Relaxed point defects in Ba4Nb2O9 (P63/m)

Each is one defect in a periodic cell, named by the atoms that it adds and removes. Nearby atoms may have rearranged, and its site needn't be the most stable one. Unless it was free, the lattice is the bulk crystal's, which may come from another functional.

One interstitial Ag atom (AgBa24Nb12O54, net moment 1 μB), relaxed in r2SCAN with the lattice free:
91
Lattice="-9.1172 -5.2638 0 9.1172 -5.2638 0 0 0 16.6779" pbc="T T T"
Ba 3.027 -5.322 0.021
Ba -9.06 -5.249 0.021
Ba -3.079 -5.225 0.021
O 1.449 -8.537 1.044
O 4.043 -7.515 1.044
O -5.486 -5.008 1.044
O -2.906 -7.085 1.952
O 1.323 -4.571 1.963
O 7.478 -4.47 1.952
O 4.551 -4.242 1.952
O -1.577 -4.124 1.963
Nb -6.076 -3.511 1.997
O 0.26 -1.837 1.963
Ba -0.143 -6.929 2.192
Ba 3.035 -1.927 2.192
Ba -2.886 -1.676 2.192
Nb 0.002 -3.511 2.801
Nb 6.08 -3.511 2.783
O 1.995 -7.65 3.594
O -6.528 -4.979 3.594
O -4.58 -3.168 3.594
Ba -2.924 -5.325 4.238
Ba 3.036 -5.137 4.238
Ba -0.107 -0.07 4.238
O -1.6 -8.171 4.282
O -4.278 -7.832 4.282
O 5.884 -5.057 4.282
O -0.214 -5.048 4.302
O 1.441 -2.929 4.302
O -1.222 -2.556 4.302
Nb -6.076 -3.511 4.974
Nb 0.002 -3.511 5.827
Nb 6.08 -3.511 5.808
O 1.46 -9.303 5.995
O 3.374 -7.142 5.995
O -4.829 -4.615 5.995
Ba -6.085 -6.98 6.1
Ba 0.041 -7.032 6.1
Ba -3.068 -1.784 6.1
O -2.611 -7.135 6.633
O 1.223 -4.686 6.643
O 7.287 -4.7 6.633
O -1.627 -3.981 6.643
O 4.447 -3.962 6.633
O 0.409 -1.866 6.643
Ag -6.076 -3.511 7.802
Ba 0.059 -10.481 8.438
Ba 3.054 -5.34 8.438
Ba -3.108 -5.24 8.438
O -0.401 -8.644 10.226
O -4.468 -6.557 10.226
O -1.25 -5.854 10.176
O 4.875 -5.859 10.226
O 2.657 -3.424 10.176
O -1.401 -1.255 10.176
O 1.606 -6.479 10.298
O -7.348 -5.901 10.298
O -3.371 -3.417 10.298
Ba 0.002 -3.511 10.64
Ba 6.08 -3.511 10.662
Ba -6.076 -3.511 10.95
Nb -0.032 -6.994 11.067
Nb 3.035 -1.799 11.067
Nb -2.997 -1.74 11.067
O 1.134 -8.016 12.602
O -1.499 -7.51 12.566
O 4.651 -7.502 12.602
O -5.78 -5.542 12.602
O 0.221 -5.469 12.573
O 6.406 -5.476 12.566
Ba 3.013 -5.273 12.593
Ba -3.03 -5.238 12.593
O 4.215 -2.811 12.566
O -1.804 -2.722 12.573
O 1.588 -2.342 12.573
Ba 0.022 -0.022 12.593
Nb -0.012 -7.027 14.078
Nb 6.081 -7.005 14.078
Nb 3.053 -1.765 14.078
Ba 0.002 -3.511 14.456
Ba 6.08 -3.511 14.453
Ba -6.076 -3.511 14.826
O -0.414 -8.672 14.901
O -4.438 -6.555 14.901
O 1.618 -6.508 14.876
O -7.328 -5.876 14.876
O 4.858 -5.834 14.901
O -3.402 -3.412 14.876
O -1.231 -5.865 14.955
O 2.657 -3.401 14.955
O -1.42 -1.266 14.955

One interstitial He atom (Ba24HeNb12O54), relaxed in r2SCAN with the lattice free:
91
Lattice="9.1246 5.2719 -0.0061 0.0012 10.5417 -0.0185 0.0057 -0.0293 16.6042" pbc="T T T"
O 0.391 8.627 1.737
O 3.388 3.348 1.797
O 1.186 5.81 1.759
O 7.29 5.827 1.782
O 4.45 6.544 1.765
O 6.509 8.643 1.761
O 4.27 11.093 1.822
O 7.47 11.812 1.794
O 1.408 1.163 1.937
Ba 6.065 3.499 2.229
Ba 3.021 8.771 2.219
Ba 0.01 3.476 2.292
Nb 6.074 7.015 2.603
Nb 9.114 12.273 2.594
Nb 3.051 12.259 2.668
Ba 3.038 5.252 4.144
O 5.79 5.478 4.117
O 1.466 7.522 4.092
O 7.55 7.522 4.123
O 4.903 8.027 4.099
Ba 0.004 10.518 4.122
Ba 6.08 10.523 4.117
O 8.832 10.745 4.117
O 4.511 12.797 4.136
O 7.945 13.298 4.11
O 1.861 2.757 4.19
O 2.77 10.743 4.196
Nb 0.006 7.014 5.612
Nb 6.088 7.005 5.614
Nb 3.031 1.749 5.692
Ba 3.061 8.772 6.026
Ba 6.089 14.037 6.013
Ba 9.111 8.782 6.069
O 1.238 5.847 6.441
O 4.455 6.536 6.436
O 0.422 8.66 6.438
O 6.465 8.658 6.446
O 1.413 1.313 6.548
O 3.477 3.396 6.496
O 7.303 5.843 6.466
O 4.251 11.123 6.514
O 7.516 11.815 6.46
Ba 3.052 5.279 8.27
Ba 6.087 10.526 8.268
Ba 9.119 15.777 8.265
O 1.63 3.927 10.007
O 7.918 9.932 10.028
O 4.868 4.668 10.086
O 2.626 7.125 10.102
O 8.69 7.117 10.058
O 4.656 9.242 10.078
O 1.811 9.94 10.099
O 5.709 12.396 10.09
O 7.718 14.519 10.1
Ba 6.08 7.018 10.523
Ba 3.064 12.275 10.464
Ba 9.111 12.282 10.511
Nb 0.016 3.491 10.869
Nb 6.083 3.508 10.939
Nb 3.04 8.771 10.929
O 0.277 5.04 12.347
Ba 0.007 -0.011 12.416
O 1.185 2.485 12.366
O 4.62 2.992 12.429
O 6.381 5.036 12.436
Ba 3.043 5.266 12.421
O 4.227 7.757 12.427
O 1.581 8.262 12.448
O 7.661 8.257 12.403
O 3.34 10.31 12.418
Ba 6.092 10.531 12.416
O 7.269 13.028 12.439
Nb 3.059 8.78 13.941
Nb 9.121 8.798 13.868
Nb 6.097 3.499 13.95
Ba 3.034 1.764 14.264
Ba 0.027 7.014 14.323
Ba 6.108 7.014 14.327
O 1.639 4.079 14.621
O 4.702 9.241 14.744
O 7.903 9.963 14.717
O 4.88 4.688 14.77
O 2.656 7.154 14.802
O 8.786 7.167 14.758
O 1.86 9.97 14.78
O 5.66 12.413 14.775
O 7.721 14.512 14.771
Ba 0.014 -0.019 16.596
He 1.538 2.6 16.578
Ba 3.039 5.231 16.567
Ba 6.088 10.514 16.57

One interstitial H atom (Ba24HNb12O54, net moment 1 μB), relaxed in r2SCAN with the lattice free:
91
Lattice="-0.0151 -10.5587 -0.0107 9.1373 -5.2662 -0.0157 -0.0191 0.0173 16.5199" pbc="T T T"
Ba 9.113 -15.818 -0.014
Ba 6.086 -10.539 -0.007
O 6.501 -12.479 1.699
O 4.456 -4.009 1.711
O 4.218 -9.992 1.765
O 7.512 -9.296 1.821
O 1.369 -9.246 1.792
O 3.423 -7.17 1.792
O 7.291 -4.741 1.781
O 0.403 -1.883 1.84
O 1.222 -4.693 1.874
Ba 6.062 -7.056 2.191
Ba 3.039 -1.789 2.19
Ba 9.098 -12.293 2.256
Nb 3.01 -8.821 2.617
Nb 6.068 -3.538 2.566
Nb 9.117 -8.779 2.671
O 4.871 -13.061 4.029
O 7.516 -13.573 4.081
Ba 6.05 -10.559 4.134
O 2.716 -10.344 4.1
O 4.48 -8.297 4.116
O 1.834 -7.79 4.139
O 7.934 -7.768 4.123
Ba 3.02 -5.303 4.101
Ba 9.107 -5.283 4.105
O 5.764 -5.058 4.087
O 8.815 -10.338 4.186
O 1.439 -3.054 4.213
Nb 3.012 -8.792 5.622
Nb 6.044 -3.513 5.57
Nb 9.085 -8.836 5.683
Ba 6.061 -7.018 5.99
Ba 2.995 -1.738 6.001
Ba 9.069 -12.374 6.052
O 6.399 -12.412 6.38
O 4.233 -9.979 6.44
O 7.401 -9.229 6.43
O 7.266 -4.658 6.443
O 4.396 -3.98 6.364
O 1.395 -9.308 6.452
O 3.423 -7.163 6.468
O 0.362 -1.916 6.517
O 1.05 -4.764 6.657
Ba 6.041 -10.567 8.228
Ba 9.104 -5.263 8.259
Ba 3.101 -5.246 8.262
H 0.044 -5.573 8.571
O 8.484 -10.998 9.212
O 8.589 -13.872 9.924
O 1.802 -6.593 10.025
O 4.695 -11.792 10.137
O 1.817 -11.135 10.064
O 5.83 -8.701 10.092
O 4.907 -5.888 10.054
O 2.69 -3.372 10.094
O 7.748 -6.477 10.166
Ba 3.111 -8.795 10.459
Ba 0.017 -3.43 10.491
Ba 6.07 -3.521 10.56
Nb 0.116 -7.081 10.809
Nb 3.045 -12.282 10.926
Nb 6.11 -7.031 10.935
O 0.164 -5.467 12.196
O 7.554 -12.803 12.343
O 1.142 -8.095 12.312
O 3.304 -10.759 12.42
O 4.606 -7.545 12.378
Ba 3.018 -5.27 12.351
Ba 9.119 -5.268 12.401
O 1.56 -2.248 12.422
Ba 6.02 -10.516 12.487
O 7.262 -8.024 12.464
O 6.354 -5.494 12.459
O 4.187 -2.76 12.463
Nb 9.014 -12.293 13.734
Nb 6.051 -7.025 13.94
Nb 3.01 -1.729 13.943
Ba 2.943 -8.736 14.27
Ba -0.016 -3.54 14.279
Ba 6.041 -3.502 14.35
O 1.531 -6.447 14.53
O 7.831 -11.105 14.615
O 8.707 -13.907 14.675
O 1.772 -11.084 14.722
O 5.57 -8.67 14.732
O 4.815 -5.848 14.749
O 4.623 -11.828 14.764
O 7.656 -6.612 14.832
O 2.578 -3.338 14.818
Ba 2.934 -5.31 16.497

One interstitial Cu atom (Ba24CuNb12O54, net moment 1 μB), relaxed in r2SCAN with the lattice free:
91
Lattice="-9.1417 -5.2904 0.0546 9.1513 -5.3069 -0.0313 -0.0789 -0.0372 16.5378" pbc="T T T"
O 1.483 -9.287 1.719
O 1.178 -4.768 1.734
O 3.528 -7.177 1.768
O -4.835 -4.707 1.814
O 7.319 -4.657 1.807
O -1.644 -3.991 1.835
O 0.395 -1.909 1.758
O -2.66 -7.148 1.902
O 4.443 -3.97 1.862
Ba 0.005 -7.118 2.182
Ba -6.109 -7.016 2.208
Ba -3.002 -1.748 2.224
Nb 0.029 -3.559 2.602
Nb -6.058 -3.513 2.612
Nb -3.055 -8.803 2.712
O 1.901 -7.837 4.064
Ba -3.025 -5.271 4.075
Ba 3.071 -5.311 4.091
O -6.376 -5.083 4.111
O -0.272 -5.077 4.107
O 5.792 -5.081 4.134
O -4.601 -3.032 4.138
O 1.499 -3.028 4.053
O -1.547 -8.34 4.226
O -1.163 -2.531 4.153
Ba 0.023 -0.04 4.151
O -4.137 -7.798 4.294
Nb 6.171 -3.657 5.648
Nb -6.097 -3.605 5.623
Nb 0.004 -3.531 5.614
Ba 0.171 -7.019 5.915
Ba -3.097 -1.866 6.05
Ba 3.078 -1.852 5.995
O 1.425 -9.39 6.397
O 3.396 -7.252 6.444
O 7.34 -4.935 6.361
O -4.849 -4.762 6.437
O 1.317 -4.666 6.377
O 0.464 -1.901 6.429
O -1.572 -4.034 6.511
O 4.555 -4.049 6.518
O -2.4 -7.381 6.787
Cu -1.509 -7.929 8.293
Ba 2.996 -5.341 8.308
Ba 0.001 -0.09 8.272
Ba -3.118 -5.229 8.361
O -0.651 -8.532 9.767
O 1.546 -6.582 10.125
O 4.76 -5.94 10.13
O -3.579 -3.412 10.124
O 2.609 -3.392 10.068
O -1.524 -1.304 10.065
O -4.549 -6.558 10.159
O -7.41 -5.865 10.185
O -1.354 -5.774 10.182
Ba -0.046 -3.523 10.539
Ba 2.945 -8.801 10.56
Ba 5.917 -3.592 10.604
Nb 6.036 -7.092 10.924
Nb -6.17 -7.038 10.993
Nb -0.1 -6.975 11.011
O 1.104 -8.244 12.355
O -1.607 -7.664 12.39
O 6.315 -5.566 12.424
O 0.245 -5.442 12.423
Ba -3.133 -5.306 12.42
Ba 2.98 -5.312 12.439
O -1.961 -2.803 12.423
O 1.499 -2.297 12.428
O 4.546 -7.596 12.471
O -5.863 -5.558 12.51
O 4.135 -2.807 12.451
Ba -0.085 -0.068 12.49
Nb -0.048 -7.112 13.813
Nb 6.009 -7.087 13.931
Nb 2.96 -1.817 13.947
Ba -0.099 -3.606 14.34
Ba -3.066 -8.808 14.379
Ba -6.197 -3.58 14.377
O -0.432 -8.749 14.744
O 1.602 -6.632 14.662
O -1.308 -5.977 14.717
O -1.471 -1.352 14.743
O -7.401 -5.922 14.825
O 4.876 -5.865 14.807
O 2.523 -3.457 14.77
O -3.538 -3.416 14.821
O -4.571 -6.664 14.879
Ba -3.078 -5.33 16.533
Ba 2.976 -5.348 16.502
Ba 9.045 -5.333 16.479

One interstitial Ni atom (Ba24Nb12NiO54), relaxed in r2SCAN with the lattice free:
91
Lattice="-9.1422 -5.296 -0.0404 9.1365 -5.2866 0.0462 0.079 -0.0075 16.5414" pbc="T T T"
Ba -9.136 -5.293 -0.04
Ba -3.061 -5.315 0.026
Ni 4.347 -7.96 0.222
O 3.474 -7.274 1.693
O 4.58 -4.007 1.74
O -2.494 -7.199 1.781
O 1.276 -4.73 1.841
O 0.342 -1.943 1.815
O 1.509 -9.442 1.851
O -4.801 -5.017 1.932
O 7.44 -4.678 1.916
O -1.613 -4.087 1.861
Ba -2.894 -1.722 2.247
Ba 0.125 -7.14 2.263
Ba 3.004 -1.897 2.256
Nb -2.995 -8.802 2.618
Nb -5.964 -3.68 2.569
Nb 0.009 -3.603 2.671
O -4.576 -3.067 4.024
O -4.176 -7.829 4.07
O 1.927 -7.83 4.111
Ba -3 -5.347 4.099
Ba 0.051 -0.023 4.122
O -1.529 -8.33 4.194
Ba 3.09 -5.33 4.187
O -6.382 -5.093 4.155
O -0.243 -5.102 4.173
O 5.84 -5.08 4.167
O 1.518 -3.049 4.167
O -1.125 -2.555 4.191
Nb 3.026 -8.818 5.625
Nb 6.133 -3.584 5.67
Nb 0.076 -3.541 5.68
Ba -6.012 -7.049 6.019
Ba -3.024 -1.851 5.987
Ba -0.009 -7.045 6.081
O 3.486 -7.152 6.402
O -4.834 -4.653 6.427
O 4.457 -4.013 6.433
O 1.428 -9.251 6.517
O -2.662 -7.226 6.49
O 1.274 -4.747 6.496
O -1.541 -4.006 6.543
O 0.513 -1.91 6.515
O 7.28 -4.781 6.558
Ba -3.053 -5.297 8.247
Ba 3.123 -5.325 8.258
Ba 0.008 -0.042 8.265
O 1.595 -6.642 9.941
O -7.232 -5.834 9.949
O -0.454 -8.754 10.045
O -4.421 -6.619 10.046
O -1.231 -5.924 10.022
O 2.686 -3.403 10.005
O 4.902 -5.988 10.133
O -3.37 -3.48 10.19
O -1.34 -1.384 10.157
Ba 0.054 -3.615 10.431
Ba 3.101 -8.781 10.506
Ba 6.072 -3.566 10.521
Nb 0.001 -7.104 10.833
Nb 3.047 -1.752 10.86
Nb -2.983 -1.796 10.984
O 1.178 -8.051 12.325
O -5.797 -5.533 12.324
O 0.294 -5.513 12.311
Ba -3.037 -5.344 12.29
O 1.584 -2.296 12.306
O -1.466 -7.574 12.372
O 6.45 -5.53 12.429
Ba 3.061 -5.262 12.443
Ba 9.154 -5.288 12.413
O 4.246 -2.771 12.414
O 4.615 -7.567 12.543
O -1.953 -2.818 12.592
Nb 0.013 -6.973 13.843
Nb 3.083 -1.768 13.87
Nb 6.005 -6.98 14.035
Ba 2.9 -8.856 14.266
Ba -2.958 -8.724 14.293
Ba 0.021 -3.448 14.274
O 1.637 -6.455 14.631
O -7.399 -5.952 14.582
O -1.243 -5.814 14.643
O 4.873 -5.599 14.598
O -0.29 -8.625 14.73
O -4.491 -6.531 14.721
O 2.636 -3.391 14.702
O -1.498 -1.267 14.833
O -3.769 -3.094 15.179
Ba 3.119 -5.257 16.502

One interstitial F atom (Ba24FNb12O54, net moment 1 μB), relaxed in r2SCAN with the lattice free:
91
Lattice="9.1717 5.2799 0.0445 -0.0241 10.6021 0.0251 0.057 0.0426 16.2436" pbc="T T T"
O 1.068 6.012 1.316
O 7.459 12.114 1.573
O 1.436 1.239 1.717
O 3.365 3.421 1.784
O 0.434 8.796 1.784
O 4.247 11.157 1.758
O 4.571 6.608 1.913
Ba 0.119 3.526 2.047
O 6.606 8.795 1.964
O 7.476 6.052 2.086
Ba 6.078 3.702 2.162
Ba 3.016 8.813 2.175
Nb 9.101 12.359 2.445
Nb 3.026 12.326 2.583
Nb 6.132 7.169 2.821
O 8.932 10.82 3.834
O 1.491 7.536 3.991
Ba -0.01 10.596 4.017
Ba 6.107 10.667 3.999
O 7.976 13.348 4.025
O 1.811 2.727 4.085
O 2.705 10.82 4.089
O 4.47 12.869 4.051
Ba 3.074 5.264 4.172
O 4.998 8.192 4.231
O 5.796 5.534 4.27
O 7.547 7.542 4.469
Nb 0.065 7.039 5.41
Nb 2.987 1.757 5.545
Nb 6.074 6.991 5.827
Ba 3.022 8.887 6.031
Ba 6.086 13.95 5.985
Ba 9.123 8.848 6.113
O 7.607 11.627 6.174
O 3.423 3.418 6.316
O 1.26 5.862 6.284
O 4.29 6.708 6.389
O 0.309 8.653 6.351
O 4.268 11.228 6.365
O 1.422 1.263 6.492
O 6.927 5.66 6.847
O 6.533 8.464 6.945
Ba 3.253 5.215 8.15
Ba 6.156 10.822 8.116
Ba 9.039 15.751 8.218
O 5.373 13.198 9.068
O 2.775 7.266 9.748
O 8.971 7.289 9.722
Ba 6.218 7.427 9.838
O 4.584 9.646 9.792
O 1.677 4.178 9.945
O 7.966 10.055 9.884
Ba 2.865 1.683 9.959
O 1.677 9.903 9.953
O 5.075 5.194 10.128
O 7.77 14.538 10.218
Ba 0.16 7.054 10.307
Nb 5.845 3.532 10.594
Nb 3.109 8.865 10.679
Nb 9.189 8.876 10.727
O 4.437 2.813 11.646
O 7.137 12.959 11.692
Ba 3.124 5.416 12.028
O 4.363 7.952 12.03
O 7.684 8.277 12.042
O 1.166 2.524 12.189
O 1.68 8.198 12.242
O 3.231 10.385 12.2
O 0.309 5.056 12.263
Ba 6.124 10.533 12.277
Ba 9.184 15.801 12.26
O 6.342 4.879 12.64
Nb 9.184 8.704 13.711
Nb 3.043 8.899 13.678
Ba 3.117 12.406 13.944
Ba 6.07 7.2 13.995
F 4.188 4.168 14.087
Nb 6.393 14.301 14.152
O 8.241 14.185 14.3
Ba 0.31 6.727 14.413
O 8.677 7.014 14.376
O 4.711 9.442 14.408
O 5.808 12.516 14.371
O 2.966 7.151 14.462
O 7.801 9.786 14.451
O 1.889 9.969 14.647
O 1.422 3.932 14.769
O 6.205 4.733 15.67
Ba 3.354 5.29 16.253
Ba 9.019 5.271 16.265
Ba 6.118 10.627 16.252

One interstitial N atom (Ba24NNb12O54, net moment 1 μB), relaxed in r2SCAN with the lattice free:
91
Lattice="-0.0039 -10.5604 -0.0037 9.1587 -5.2768 -0.0219 -0.0368 0.0057 16.5277" pbc="T T T"
O 4.083 -9.945 1.484
O 6.502 -12.462 1.692
O 7.502 -9.179 1.696
O 1.206 -4.596 1.728
O 1.272 -9.209 1.825
O 7.326 -4.749 1.8
O 4.516 -4.072 1.801
O 0.434 -1.811 1.818
O 3.32 -7.137 1.892
Ba 3.079 -1.844 2.14
Ba 0.005 -6.956 2.189
Ba 6.005 -7.017 2.212
Nb 6.144 -14.073 2.596
Nb 2.974 -8.896 2.552
Nb 9.115 -8.743 2.566
O 2.805 -10.363 3.948
Ba 9.138 -15.825 3.978
O 7.572 -13.533 4.047
O 8.858 -10.324 4.018
O 4.54 -8.35 4.035
O 4.904 -13.06 4.064
O 7.97 -7.766 4.071
Ba 3.059 -5.259 4.122
O 1.458 -2.998 4.139
Ba 6.119 -10.573 4.152
O 5.826 -5.028 4.181
O 1.848 -7.814 4.271
Nb 3.235 -8.631 5.552
Nb 0.031 -3.567 5.598
Nb 6.023 -3.481 5.613
Ba 9.06 -12.331 5.989
Ba 2.983 -12.208 5.959
Ba 6.318 -6.981 6.05
O 6.464 -12.347 6.333
N 1.545 -9.605 6.342
O 3.775 -6.962 6.289
O 4.341 -9.931 6.35
O 7.545 -9.375 6.352
O 1.22 -4.781 6.401
O 7.314 -4.547 6.499
O 4.425 -3.843 6.508
O 0.324 -1.955 6.521
O 1.843 -8.693 7.299
Ba 6.072 -10.556 8.219
Ba 3.032 -5.332 8.217
Ba 9.091 -5.281 8.289
O 4.634 -11.871 10.006
O 1.76 -11.203 10.049
O 7.89 -11.122 10.031
O 5.564 -8.695 9.996
O 7.648 -6.633 9.96
O 4.835 -5.857 10.043
O 8.697 -13.959 10.054
O 1.572 -6.548 10.076
O 2.623 -3.439 10.054
Ba 2.936 -8.825 10.417
Ba -0.014 -3.514 10.476
Ba 6.062 -3.54 10.467
Nb 6.033 -7.08 10.84
Nb 9.098 -12.304 10.872
Nb 3.029 -1.785 10.867
O 3.295 -10.808 12.349
Ba 6.049 -10.562 12.347
O 7.235 -8.075 12.312
Ba 3.007 -5.297 12.338
O 7.627 -12.815 12.364
O 1.125 -8.076 12.391
O 4.584 -7.548 12.356
O 0.257 -5.523 12.404
O 6.368 -5.521 12.357
Ba 9.119 -5.291 12.384
O 4.189 -2.796 12.37
O 1.539 -2.3 12.394
Nb 6.078 -7.03 13.843
Nb 9.124 -12.345 13.872
Nb 2.993 -1.772 13.876
Ba 3.044 -8.821 14.25
Ba 9.116 -8.825 14.256
Ba 6.047 -3.509 14.258
O 5.686 -8.696 14.646
O 8.669 -13.988 14.68
O 4.63 -11.845 14.677
O 7.92 -11.16 14.715
O 1.783 -11.14 14.698
O 1.59 -6.632 14.748
O 7.722 -6.593 14.66
O 4.874 -5.878 14.725
O 2.605 -3.4 14.747
Ba 6.07 -10.547 16.453
Ba 3.015 -5.315 16.514
Ba 9.103 -5.279 16.474

One interstitial B atom (BBa24Nb12O54, net moment 1 μB), relaxed in r2SCAN with the lattice free:
91
Lattice="9.1463 5.2614 0.0101 -0.0143 10.5477 0.0355 -0.0143 0.0562 16.592" pbc="T T T"
Ba 6.223 10.511 0.049
Ba 3.049 5.361 0.109
Ba 9.087 15.747 0.119
O 4.111 11.138 1.442
O 1.374 1.411 1.679
O 3.531 3.401 1.724
O 1.252 5.891 1.931
O 7.345 5.869 1.91
O 0.453 8.701 1.949
O 6.428 8.683 1.928
O 7.548 11.853 1.891
O 4.491 6.51 1.969
Ba -0.003 3.541 2.302
Ba 6.101 3.519 2.283
Ba 3.119 8.764 2.268
Nb 3.04 12.273 2.5
Nb 6.131 7.013 2.78
Nb 0.011 7.05 2.765
O 2.855 10.751 3.936
O 1.915 2.761 4.047
O 4.564 12.748 4.029
Ba 3.063 5.273 4.188
O 7.574 7.547 4.223
Ba 0.039 10.544 4.16
O 8.873 10.775 4.237
O 5.811 5.489 4.265
O 1.482 7.567 4.29
O 4.926 8.021 4.316
Ba 6.164 10.503 4.286
O 7.993 13.321 4.269
Nb 3.136 12.282 5.514
Nb 0.023 7.019 5.774
Nb 6.087 7.036 5.795
Ba 0.106 3.415 6.08
Ba 3.03 8.813 6.121
Ba 6.143 14.073 6.129
O 1.555 1.01 6.182
O 3.489 3.377 6.342
O 4.379 11.122 6.362
O 7.367 5.852 6.532
O 1.227 5.805 6.56
O 6.567 8.656 6.626
O 7.523 11.82 6.585
O 4.51 6.55 6.71
O 0.416 8.607 6.708
Ba 0.125 0.189 8.241
Ba 2.943 5.101 8.332
Ba 6.065 10.603 8.373
O 1.347 2.806 8.49
B 0.535 3.049 9.513
O 8.564 7.572 9.87
O 2.569 7.249 10.102
O 5.546 12.617 10.091
O 7.479 14.872 10.108
O 4.544 9.412 10.153
O 1.666 10.047 10.28
O 4.586 4.758 10.356
Ba 5.993 7.091 10.494
O 7.684 10.368 10.476
Ba 9.056 12.609 10.478
Ba 2.987 1.83 10.764
Nb 5.996 3.638 10.984
Nb 2.959 8.847 10.999
Nb 8.848 9.202 11.402
O 0.563 5.41 12.3
O 7.5 8.151 12.434
O 7.231 13.21 12.409
O 6.253 5.159 12.544
O 4.152 7.907 12.469
O 1.512 8.414 12.532
O 1.11 2.625 12.604
O 4.606 3.012 12.599
Ba 3.153 5.412 12.639
Ba 9.064 5.353 12.571
O 3.262 10.45 12.568
Ba 5.907 10.723 12.564
Nb 6.09 3.617 14.004
Nb 2.98 8.939 14.015
Nb 0.042 3.46 14.098
Ba -0.017 7.099 14.318
Ba 6.015 7.158 14.386
O 7.893 10.03 14.594
Ba 3.127 12.366 14.74
O 2.646 7.247 14.819
O 4.619 9.412 14.837
O 7.764 14.608 14.759
O 4.898 4.732 14.942
O 1.771 10.075 14.894
O 5.793 12.488 14.881
O 1.589 3.995 15.028
O 8.61 7.16 14.953

One interstitial Na atom (Ba24NaNb12O54, net moment 1 μB), relaxed in r2SCAN with the lattice free:
91
Lattice="-0.0079 -10.5612 -0.0083 9.1376 -5.2739 0.0083 0.023 0.0143 16.4892" pbc="T T T"
Ba 6.142 -10.544 0.012
Ba 9.109 -5.268 0.016
Ba 3.058 -5.2 0.02
O 6.515 -12.41 1.798
O 4.285 -9.919 1.759
O 1.434 -9.258 1.755
O 7.523 -9.228 1.786
O 3.437 -7.124 1.764
O 1.221 -4.68 1.795
O 7.306 -4.678 1.803
O 4.464 -3.933 1.807
O 0.437 -1.858 1.774
Ba 3.054 -12.258 2.192
Ba 0.022 -7.025 2.196
Ba 6.074 -7.023 2.196
Nb 6.093 -14.054 2.627
Nb 3.047 -8.77 2.638
Nb 0.01 -3.489 2.618
O 7.56 -13.546 4.13
O 4.923 -13.019 4.134
Ba 6.128 -10.538 4.125
O 2.753 -10.403 4.101
O 8.837 -10.296 4.131
O 4.603 -8.214 4.115
O 1.787 -7.702 4.108
O 7.977 -7.737 4.113
Ba 9.116 -5.272 4.135
Ba 3.038 -5.218 4.117
O 5.787 -5.013 4.125
O 1.48 -2.999 4.122
Nb 3.043 -8.781 5.421
Nb 6.081 -14.041 5.62
Nb 9.14 -8.774 5.622
Ba 3.05 -12.254 6.016
Ba 0.032 -7.05 6.017
Ba 6.038 -7.016 6.013
O 7.494 -9.203 6.441
O 7.297 -4.682 6.445
O 0.434 -1.863 6.448
O 6.512 -12.415 6.48
O 4.268 -9.906 6.512
O 1.447 -9.3 6.491
O 3.389 -7.169 6.53
O 1.19 -4.687 6.473
O 4.461 -3.953 6.461
Ba 8.985 -5.369 8.248
Ba 6.254 -10.548 8.261
Ba 3.031 -5.132 8.268
Ba 2.988 -8.851 8.612
O 8.207 -11.135 9.9
O 1.949 -10.956 9.936
O 7.552 -6.79 9.875
O 8.755 -13.994 10.039
O 4.743 -11.819 10.013
O 5.274 -8.656 10.044
O 1.849 -6.869 10.021
O 2.637 -3.259 10.044
O 4.857 -5.766 10.078
Ba 6.118 -14.049 10.496
Ba 0.04 -3.478 10.526
Nb 3.089 -12.162 10.841
Nb 0.151 -7.096 10.834
Nb 5.96 -7.086 10.852
Na 3.1 -8.698 11.466
O 7.725 -12.787 12.322
O 7.203 -8.092 12.296
O 0.423 -5.514 12.295
O 6.426 -5.493 12.348
O 3.386 -10.748 12.392
Ba 0.036 -10.484 12.414
Ba 6.079 -10.55 12.415
Ba 3.114 -5.21 12.378
O 4.267 -2.702 12.375
O 1.592 -2.149 12.351
O 1.185 -8.074 12.462
O 4.612 -7.437 12.497
Nb 3.063 -12.252 13.858
Nb 0.038 -7.012 13.85
Nb 6.132 -6.967 13.871
Ba 0.032 -3.499 14.239
Ba 6.11 -14 14.257
O 7.917 -11.067 14.592
Ba 3.097 -8.731 14.569
O 7.834 -6.548 14.599
O 4.682 -11.795 14.723
O 1.871 -11.057 14.715
O 1.634 -6.52 14.743
O 2.646 -3.352 14.665
O 8.707 -13.878 14.755
O 5.737 -8.602 14.751
O 5.004 -5.773 14.795
